Relaxed surfaces of NdCoAsO (P4/nmm)

Miller indices refer to the conventional cell with roughly a = 4.1 Å, c = 8.1 Å. A slab's termination, or an adsorbate's site, needn't be the most stable one. Unless it was free, the lattice is the bulk crystal's, which may come from another functional.

A (102) slab with O added as an adsorbate (As12Co12Nd12O13, net moment 0.1 μB), relaxed in RPBE with the first 28 atoms held:
49
Lattice="8.112 0 0 0 11.685 0 0 0 22.8183" pbc="T T F"
O 1.007 0.879 6.479
O 5.063 0.879 6.479
As 1.007 4.377 7.143
As 5.063 4.377 7.143
Co 1.007 6.652 7.091
Co 5.063 6.652 7.091
As 3.035 7.61 7.098
As 7.091 7.61 7.098
Nd 1.007 10.327 7.225
Nd 5.063 10.327 7.225
Nd 3.035 1.724 7.289
Nd 7.091 1.724 7.289
O 3.035 11.181 7.946
O 7.091 11.181 7.946
Co 3.035 5.27 8.025
Co 7.091 5.27 8.025
Co 1.007 3.939 9.449
Co 5.063 3.939 9.449
O 1.007 9.81 9.456
O 5.063 9.81 9.456
As 1.007 1.669 10.006
As 5.063 1.669 10.006
Nd 1.007 7.491 9.988
Nd 5.063 7.491 9.988
As 3.035 4.799 10.298
As 7.091 4.799 10.298
Nd 3.035 10.661 10.316
Nd 7.091 10.661 10.316
O 3.034 8.344 10.842
O 7.092 8.331 10.838
Co 3.04 2.524 10.869
Co 7.089 2.53 10.855
Co 1.001 1.247 12.292
Co 5.054 1.195 12.284
O 0.999 6.972 12.36
O 5.071 6.968 12.367
As 0.969 10.582 12.917
Nd 1.013 4.755 13.035
Nd 5.049 4.758 13.035
As 5.167 10.553 12.959
Nd 7.08 7.811 13.08
Nd 3.012 7.855 13.117
As 3.04 2.039 13.184
As 7.089 2.127 13.169
Co 7.127 11.57 13.308
Co 3.116 11.439 13.433
O 3.028 5.576 13.846
O 7.09 5.592 13.839
O 2.215 9.848 14.242

A (102) slab with CO added as an adsorbate (As12CCo12Nd12O13, net moment 0.9 μB), relaxed in RPBE with the first 28 atoms held:
50
Lattice="8.112 0 0 0 11.685 0 0 0 22.8183" pbc="T T F"
O 1.007 0.879 6.479
O 5.063 0.879 6.479
As 1.007 4.377 7.143
As 5.063 4.377 7.143
Co 1.007 6.652 7.091
Co 5.063 6.652 7.091
As 3.035 7.61 7.098
As 7.091 7.61 7.098
Nd 1.007 10.327 7.225
Nd 5.063 10.327 7.225
Nd 3.035 1.724 7.289
Nd 7.091 1.724 7.289
O 3.035 11.181 7.946
O 7.091 11.181 7.946
Co 3.035 5.27 8.025
Co 7.091 5.27 8.025
Co 1.007 3.939 9.449
Co 5.063 3.939 9.449
O 1.007 9.81 9.456
O 5.063 9.81 9.456
As 1.007 1.669 10.006
As 5.063 1.669 10.006
Nd 1.007 7.491 9.988
Nd 5.063 7.491 9.988
As 3.035 4.799 10.298
As 7.091 4.799 10.298
Nd 3.035 10.661 10.316
Nd 7.091 10.661 10.316
Co 7.091 2.52 10.831
Co 3.035 2.511 10.859
O 3.035 8.341 10.854
O 7.091 8.341 10.858
Co 1.043 1.129 12.291
Co 5.027 1.129 12.291
O 1.006 6.954 12.359
O 5.063 6.954 12.359
Nd 1.01 4.71 12.994
Nd 5.06 4.71 12.994
As 7.091 2.024 13.109
Nd 3.035 7.791 13.081
Nd 7.091 7.786 13.083
As 1.029 10.541 13.096
As 5.041 10.54 13.096
As 3.035 2.064 13.172
Co 7.091 11.447 13.24
Co 3.035 11.484 13.721
O 7.091 5.546 13.81
O 3.035 5.567 13.808
C 3.035 11.321 15.446
O 3.034 11.229 16.611

A (114) slab with CO added as an adsorbate (As24CCo24Nd24O25, net moment 7 μB), relaxed in RPBE with the first 48 atoms held:
98
Lattice="11.4721 0 0 0 14.2248 0 0 0 24.2438" pbc="T T F"
Nd 0 0.748 6.526
Nd 5.736 0.748 6.526
O 1.372 2.568 6.618
O 4.364 2.568 6.618
O 7.108 2.568 6.618
O 10.1 2.568 6.618
As 0 7.568 6.61
As 5.736 7.568 6.61
As 0 11.345 6.609
As 5.736 11.345 6.609
Nd 0 4.294 7.033
Nd 5.736 4.294 7.033
Co 1.274 9.457 6.982
Co 4.462 9.457 6.982
Co 7.01 9.457 6.982
Co 10.198 9.457 6.982
O 1.452 0.15 8.183
O 4.284 0.15 8.183
O 7.188 0.15 8.183
O 10.02 0.15 8.183
As 2.868 5.381 8.214
As 8.604 5.381 8.214
Nd 2.868 12.423 8.215
Nd 8.604 12.423 8.215
Nd 2.868 2.09 8.311
Nd 8.604 2.09 8.311
Co 1.417 7.187 8.451
Co 4.319 7.187 8.451
Co 7.153 7.187 8.451
Co 10.055 7.187 8.451
As 2.868 9.066 8.565
As 8.604 9.066 8.565
As 0 3.101 9.88
As 5.736 3.101 9.88
Nd 0 10.221 9.873
Nd 5.736 10.221 9.873
Co 1.448 4.948 10.044
Co 4.288 4.948 10.044
Co 7.184 4.948 10.044
Co 10.024 4.948 10.044
O 1.44 12.098 10.002
O 4.296 12.098 10.002
O 7.176 12.098 10.002
O 10.032 12.098 10.002
Nd 0 13.945 10.055
Nd 5.736 13.945 10.055
As 0 6.786 10.251
As 5.736 6.786 10.251
As 2.855 0.848 11.475
As 8.617 0.848 11.475
Co 1.417 2.694 11.711
Co 4.299 2.702 11.681
Co 7.173 2.702 11.681
Co 10.055 2.694 11.711
Nd 2.863 7.912 11.691
Nd 8.61 7.912 11.691
O 4.302 9.763 11.741
O 7.17 9.763 11.741
O 1.425 9.766 11.751
O 10.047 9.766 11.751
As 2.859 4.555 11.875
As 8.613 4.555 11.875
Nd 2.861 11.643 11.859
Nd 8.611 11.643 11.859
As 5.736 12.826 13.115
Co 4.322 0.459 13.237
Co 7.151 0.459 13.237
Co 1.494 0.443 13.326
Co 9.978 0.443 13.326
As 0 12.776 13.337
Nd 5.736 5.533 13.42
As 0 2.228 13.545
As 5.736 2.285 13.507
Nd 0 5.572 13.452
Nd 5.736 9.408 13.523
Nd 0 9.465 13.53
O 1.42 7.523 13.593
O 4.319 7.471 13.551
O 7.153 7.471 13.551
O 10.053 7.523 13.593
Nd 2.86 3.342 14.709
Nd 8.612 3.342 14.709
Co 1.854 12.406 14.692
Co 9.618 12.406 14.692
Co 4.431 12.443 14.984
Co 7.041 12.443 14.984
As 3.005 0.108 15.144
As 8.467 0.108 15.144
O 1.497 5.08 15.134
O 4.245 5.061 15.123
O 7.228 5.061 15.123
O 9.976 5.08 15.134
Nd 2.887 6.881 15.228
Nd 8.586 6.881 15.228
As 3.055 10.536 15.153
As 8.417 10.536 15.153
C 5.736 12.346 16.345
O 5.736 12.282 17.535

A (114) slab with C added as an adsorbate (As24CCo24Nd24O24, net moment 7.8 μB), relaxed in RPBE with the first 48 atoms held:
97
Lattice="11.4721 0 0 0 14.2248 0 0 0 24.2438" pbc="T T F"
Nd 0 0.748 6.526
Nd 5.736 0.748 6.526
O 1.372 2.568 6.618
O 4.364 2.568 6.618
O 7.108 2.568 6.618
O 10.1 2.568 6.618
As 0 7.568 6.61
As 5.736 7.568 6.61
As 0 11.345 6.609
As 5.736 11.345 6.609
Nd 0 4.294 7.033
Nd 5.736 4.294 7.033
Co 1.274 9.457 6.982
Co 4.462 9.457 6.982
Co 7.01 9.457 6.982
Co 10.198 9.457 6.982
O 1.452 0.15 8.183
O 4.284 0.15 8.183
O 7.188 0.15 8.183
O 10.02 0.15 8.183
As 2.868 5.381 8.214
As 8.604 5.381 8.214
Nd 2.868 12.423 8.215
Nd 8.604 12.423 8.215
Nd 2.868 2.09 8.311
Nd 8.604 2.09 8.311
Co 1.417 7.187 8.451
Co 4.319 7.187 8.451
Co 7.153 7.187 8.451
Co 10.055 7.187 8.451
As 2.868 9.066 8.565
As 8.604 9.066 8.565
As 0 3.101 9.88
As 5.736 3.101 9.88
Nd 0 10.221 9.873
Nd 5.736 10.221 9.873
Co 1.448 4.948 10.044
Co 4.288 4.948 10.044
Co 7.184 4.948 10.044
Co 10.024 4.948 10.044
O 1.44 12.098 10.002
O 4.296 12.098 10.002
O 7.176 12.098 10.002
O 10.032 12.098 10.002
Nd 0 13.945 10.055
Nd 5.736 13.945 10.055
As 0 6.786 10.251
As 5.736 6.786 10.251
As 2.882 0.832 11.496
As 8.587 0.831 11.496
Co 1.434 2.678 11.687
Co 4.323 2.673 11.716
Co 7.146 2.671 11.719
Co 10.037 2.679 11.686
Nd 2.869 7.91 11.694
Nd 8.601 7.911 11.692
O 1.432 9.76 11.736
O 4.313 9.761 11.74
O 7.158 9.762 11.741
O 10.04 9.76 11.736
As 2.876 4.533 11.866
As 8.593 4.532 11.866
Nd 2.871 11.639 11.865
Nd 8.601 11.639 11.865
As -0.001 12.801 13.036
Co 1.417 0.432 13.266
Co 4.25 0.427 13.343
Co 7.221 0.426 13.345
Co 10.052 0.433 13.264
As 5.736 12.766 13.346
Nd 11.471 5.525 13.421
Nd 5.735 5.564 13.449
As -0.001 2.258 13.513
O 1.413 7.462 13.548
O 10.057 7.463 13.547
Nd -0.001 9.413 13.531
Nd 5.735 9.455 13.525
As 5.735 2.222 13.556
O 4.316 7.513 13.586
O 7.154 7.513 13.585
Nd 2.875 3.341 14.709
Nd 8.596 3.34 14.71
Co 3.904 12.404 14.731
Co 7.568 12.403 14.731
Co 1.26 12.463 14.992
Co 10.211 12.464 14.992
O 1.491 5.057 15.125
O 4.237 5.078 15.133
O 7.234 5.077 15.132
O 9.979 5.057 15.126
As 2.699 10.522 15.124
As 8.774 10.522 15.126
As 2.751 0.11 15.163
As 8.72 0.11 15.163
Nd 2.848 6.883 15.224
Nd 8.622 6.883 15.223
C 0 12.395 16.163

A (114) slab with CH3 added as an adsorbate (As24CCo24H3Nd24O24, net moment 7.9 μB), relaxed in RPBE with the first 48 atoms held:
100
Lattice="11.4721 0 0 0 14.2248 0 0 0 24.2438" pbc="T T F"
Nd 0 0.748 6.526
Nd 5.736 0.748 6.526
O 1.372 2.568 6.618
O 4.364 2.568 6.618
O 7.108 2.568 6.618
O 10.1 2.568 6.618
As 0 7.568 6.61
As 5.736 7.568 6.61
As 0 11.345 6.609
As 5.736 11.345 6.609
Nd 0 4.294 7.033
Nd 5.736 4.294 7.033
Co 1.274 9.457 6.982
Co 4.462 9.457 6.982
Co 7.01 9.457 6.982
Co 10.198 9.457 6.982
O 1.452 0.15 8.183
O 4.284 0.15 8.183
O 7.188 0.15 8.183
O 10.02 0.15 8.183
As 2.868 5.381 8.214
As 8.604 5.381 8.214
Nd 2.868 12.423 8.215
Nd 8.604 12.423 8.215
Nd 2.868 2.09 8.311
Nd 8.604 2.09 8.311
Co 1.417 7.187 8.451
Co 4.319 7.187 8.451
Co 7.153 7.187 8.451
Co 10.055 7.187 8.451
As 2.868 9.066 8.565
As 8.604 9.066 8.565
As 0 3.101 9.88
As 5.736 3.101 9.88
Nd 0 10.221 9.873
Nd 5.736 10.221 9.873
Co 1.448 4.948 10.044
Co 4.288 4.948 10.044
Co 7.184 4.948 10.044
Co 10.024 4.948 10.044
O 1.44 12.098 10.002
O 4.296 12.098 10.002
O 7.176 12.098 10.002
O 10.032 12.098 10.002
Nd 0 13.945 10.055
Nd 5.736 13.945 10.055
As 0 6.786 10.251
As 5.736 6.786 10.251
As 2.87 0.846 11.482
As 8.601 0.848 11.478
Co 1.431 2.703 11.686
Co 4.313 2.695 11.703
Co 7.159 2.694 11.703
Co 10.042 2.702 11.687
Nd 2.87 7.911 11.682
Nd 8.6 7.915 11.693
O 1.431 9.762 11.734
O 4.31 9.761 11.738
O 7.16 9.766 11.75
O 10.04 9.764 11.741
As 2.873 4.554 11.875
As 8.598 4.555 11.875
Nd 2.874 11.64 11.865
Nd 8.596 11.641 11.862
As 0.007 12.804 13.182
Co 4.255 0.449 13.312
Co 7.213 0.446 13.307
Co 10.054 0.447 13.257
Co 1.427 0.452 13.269
As 5.732 12.778 13.285
Nd 0 5.534 13.422
Nd 5.739 5.569 13.446
As 5.737 2.243 13.535
As 0.001 2.272 13.512
O 1.415 7.469 13.543
Nd 0.006 9.413 13.523
Nd 5.723 9.462 13.527
O 4.318 7.513 13.574
O 7.155 7.522 13.591
O 10.057 7.475 13.554
Nd 8.596 3.344 14.698
Nd 2.88 3.352 14.705
Co 3.917 12.403 14.673
Co 7.548 12.407 14.674
Co 10.148 12.455 15.029
As 2.788 0.115 15.145
As 8.696 0.107 15.134
O 1.494 5.066 15.126
O 4.243 5.086 15.134
O 7.232 5.079 15.135
O 9.981 5.061 15.127
As 2.732 10.514 15.117
As 8.768 10.547 15.134
Co 1.327 12.467 15.066
Nd 2.855 6.892 15.215
Nd 8.62 6.88 15.224
C 11.321 12.432 16.674
H 0.982 12.505 16.826
H 11.054 11.524 17.231
H 10.944 13.32 17.204

A (114) slab with CH3 added as an adsorbate (As24CCo24H3Nd24O24, net moment 7.8 μB), relaxed in RPBE with the first 48 atoms held:
100
Lattice="11.4721 0 0 0 14.2248 0 0 0 24.2438" pbc="T T F"
Nd 0 0.748 6.526
Nd 5.736 0.748 6.526
O 1.372 2.568 6.618
O 4.364 2.568 6.618
O 7.108 2.568 6.618
O 10.1 2.568 6.618
As 0 7.568 6.61
As 5.736 7.568 6.61
As 0 11.345 6.609
As 5.736 11.345 6.609
Nd 0 4.294 7.033
Nd 5.736 4.294 7.033
Co 1.274 9.457 6.982
Co 4.462 9.457 6.982
Co 7.01 9.457 6.982
Co 10.198 9.457 6.982
O 1.452 0.15 8.183
O 4.284 0.15 8.183
O 7.188 0.15 8.183
O 10.02 0.15 8.183
As 2.868 5.381 8.214
As 8.604 5.381 8.214
Nd 2.868 12.423 8.215
Nd 8.604 12.423 8.215
Nd 2.868 2.09 8.311
Nd 8.604 2.09 8.311
Co 1.417 7.187 8.451
Co 4.319 7.187 8.451
Co 7.153 7.187 8.451
Co 10.055 7.187 8.451
As 2.868 9.066 8.565
As 8.604 9.066 8.565
As 0 3.101 9.88
As 5.736 3.101 9.88
Nd 0 10.221 9.873
Nd 5.736 10.221 9.873
Co 1.448 4.948 10.044
Co 4.288 4.948 10.044
Co 7.184 4.948 10.044
Co 10.024 4.948 10.044
O 1.44 12.098 10.002
O 4.296 12.098 10.002
O 7.176 12.098 10.002
O 10.032 12.098 10.002
Nd 0 13.945 10.055
Nd 5.736 13.945 10.055
As 0 6.786 10.251
As 5.736 6.786 10.251
As 8.604 0.847 11.493
As 2.868 0.851 11.484
Co 1.423 2.689 11.693
Co 4.313 2.689 11.693
Co 7.159 2.69 11.694
Co 10.049 2.69 11.694
Nd 2.868 7.913 11.689
Nd 8.604 7.9 11.672
O 7.165 9.754 11.734
O 10.043 9.754 11.734
O 1.437 9.773 11.779
O 4.299 9.773 11.779
Nd 2.868 11.657 11.845
As 2.868 4.542 11.873
As 8.604 4.538 11.87
Nd 8.604 11.634 11.866
As 0.013 12.783 13.177
As 5.725 12.783 13.176
Co 1.459 0.448 13.294
Co 4.277 0.447 13.294
Co 7.182 0.439 13.29
Co 10.027 0.439 13.29
Nd 0.004 5.533 13.429
Nd 5.733 5.533 13.429
As 0 2.249 13.524
As 5.736 2.249 13.524
O 7.154 7.472 13.546
O 10.054 7.472 13.545
Nd 5.763 9.422 13.531
Nd 11.444 9.421 13.531
O 1.418 7.487 13.563
O 4.318 7.488 13.564
Nd 2.868 3.333 14.702
Nd 8.604 3.336 14.703
Co 1.657 12.374 14.707
Co 4.079 12.373 14.702
Co 7.353 12.386 14.758
Co 9.857 12.387 14.758
As 2.868 0.066 15.137
As 8.605 0.076 15.123
O 1.492 5.055 15.128
O 4.244 5.055 15.127
O 7.23 5.062 15.125
O 9.978 5.062 15.125
As 8.605 10.463 15.144
Nd 2.868 6.869 15.212
Nd 8.604 6.879 15.207
As 2.869 10.483 15.496
C 2.88 10.479 17.549
H 3.684 9.827 17.917
H 1.91 10.117 17.918
H 3.048 11.495 17.923

A (114) slab with N added as an adsorbate (As24Co24NNd24O24, net moment 10.4 μB), relaxed in RPBE with the first 48 atoms held:
97
Lattice="11.4721 0 0 0 14.2248 0 0 0 24.2438" pbc="T T F"
Nd 0 0.748 6.526
Nd 5.736 0.748 6.526
O 1.372 2.568 6.618
O 4.364 2.568 6.618
O 7.108 2.568 6.618
O 10.1 2.568 6.618
As 0 7.568 6.61
As 5.736 7.568 6.61
As 0 11.345 6.609
As 5.736 11.345 6.609
Nd 0 4.294 7.033
Nd 5.736 4.294 7.033
Co 1.274 9.457 6.982
Co 4.462 9.457 6.982
Co 7.01 9.457 6.982
Co 10.198 9.457 6.982
O 1.452 0.15 8.183
O 4.284 0.15 8.183
O 7.188 0.15 8.183
O 10.02 0.15 8.183
As 2.868 5.381 8.214
As 8.604 5.381 8.214
Nd 2.868 12.423 8.215
Nd 8.604 12.423 8.215
Nd 2.868 2.09 8.311
Nd 8.604 2.09 8.311
Co 1.417 7.187 8.451
Co 4.319 7.187 8.451
Co 7.153 7.187 8.451
Co 10.055 7.187 8.451
As 2.868 9.066 8.565
As 8.604 9.066 8.565
As 0 3.101 9.88
As 5.736 3.101 9.88
Nd 0 10.221 9.873
Nd 5.736 10.221 9.873
Co 1.448 4.948 10.044
Co 4.288 4.948 10.044
Co 7.184 4.948 10.044
Co 10.024 4.948 10.044
O 1.44 12.098 10.002
O 4.296 12.098 10.002
O 7.176 12.098 10.002
O 10.032 12.098 10.002
Nd 0 13.945 10.055
Nd 5.736 13.945 10.055
As 0 6.786 10.251
As 5.736 6.786 10.251
As 2.849 0.814 11.512
As 8.62 0.814 11.512
Co 1.406 2.652 11.717
Co 4.297 2.659 11.679
Co 7.175 2.659 11.68
Co 10.064 2.653 11.715
Nd 2.862 7.901 11.688
Nd 8.608 7.9 11.691
O 4.302 9.749 11.73
O 7.17 9.749 11.73
O 1.422 9.756 11.743
O 10.049 9.755 11.742
As 2.858 4.508 11.858
As 8.612 4.509 11.859
Nd 2.864 11.633 11.864
Nd 8.608 11.633 11.864
As 5.735 12.769 13.053
Co 4.311 0.387 13.278
Co 7.159 0.386 13.28
Co 1.482 0.391 13.359
Co 9.988 0.392 13.357
Nd -0.001 5.548 13.442
Nd 5.735 5.503 13.403
As 0 12.738 13.382
As 5.735 2.218 13.5
O 4.322 7.443 13.538
O 7.149 7.443 13.538
Nd -0.001 9.442 13.524
Nd 5.735 9.387 13.519
As 11.471 2.192 13.555
O 1.419 7.501 13.585
O 10.051 7.501 13.586
Nd 2.859 3.315 14.703
Nd 8.61 3.315 14.702
Co 1.853 12.371 14.746
Co 9.618 12.372 14.747
Co 4.501 12.429 15.046
Co 6.971 12.429 15.046
O 4.246 5.033 15.108
O 7.224 5.033 15.108
O 1.499 5.056 15.121
O 9.971 5.057 15.122
As 3.051 10.485 15.122
As 8.42 10.485 15.121
As 2.971 0.092 15.17
As 8.5 0.092 15.17
Nd 2.891 6.857 15.216
Nd 8.58 6.856 15.217
N 5.736 12.353 16.191
